Relaxed structures: P63/mmc Co(10-10) on C2/m Ni3Sn4(001)

5 cells of Co(10-10) on 2 of Ni3Sn4(001), with [0001] along [010]; the film is strained by +0.9% and −1.6% in the plane and +0.4% along its normal. The learned potential PET-MAD placed the film on the substrate, for up to three pairs of terminations. DFT then relaxed up to 6 Å on each side of the interface, with the rest of the substrate held and the rest of the film rigid, and the same atoms of each slab alone.

The strained slab of P63/mmc Co(10-10) alone (Co60), relaxed in r2SCAN+rVV10:
60
Lattice="4.0406 0 0 0 12.1352 0 0 0 25.6" pbc="T T F"
Co 2.021 2.092 7.154
Co 2.021 4.519 7.154
Co 2.021 6.946 7.154
Co 2.021 9.373 7.154
Co 2.021 11.8 7.154
Co 0.001 0.879 7.793
Co 0.001 3.306 7.793
Co 0.001 5.733 7.793
Co 0.001 8.16 7.793
Co 0.001 10.587 7.793
Co 2.021 0.879 9.207
Co 2.021 3.306 9.207
Co 2.021 5.733 9.207
Co 2.021 8.16 9.207
Co 2.021 10.587 9.207
Co 0.001 2.092 9.95
Co 0.001 4.519 9.95
Co 0.001 6.946 9.95
Co 0.001 9.373 9.95
Co 0.001 11.8 9.95
Co 2.021 2.092 11.361
Co 2.021 4.519 11.361
Co 2.021 6.946 11.361
Co 2.021 9.373 11.361
Co 2.021 11.8 11.361
Co 0.001 0.879 12.102
Co 0.001 3.306 12.102
Co 0.001 5.733 12.102
Co 0.001 8.16 12.102
Co 0.001 10.587 12.102
Co 2.021 0.879 13.515
Co 2.021 3.306 13.515
Co 2.021 5.733 13.515
Co 2.021 8.16 13.515
Co 2.021 10.587 13.515
Co 0.001 2.092 14.229
Co 0.001 4.519 14.229
Co 0.001 6.946 14.229
Co 0.001 9.373 14.229
Co 0.001 11.8 14.229
Co 2.021 2.092 15.658
Co 2.021 4.519 15.658
Co 2.021 6.946 15.658
Co 2.021 9.373 15.658
Co 2.021 11.8 15.658
Co 0.001 0.879 16.372
Co 0.001 3.306 16.372
Co 0.001 5.733 16.372
Co 0.001 8.16 16.372
Co 0.001 10.587 16.372
Co 2.021 0.879 17.801
Co 2.021 3.306 17.801
Co 2.021 5.733 17.801
Co 2.021 8.16 17.801
Co 2.021 10.587 17.801
Co 0.001 2.092 18.516
Co 0.001 4.519 18.516
Co 0.001 6.946 18.516
Co 0.001 9.373 18.516
Co 0.001 11.8 18.516
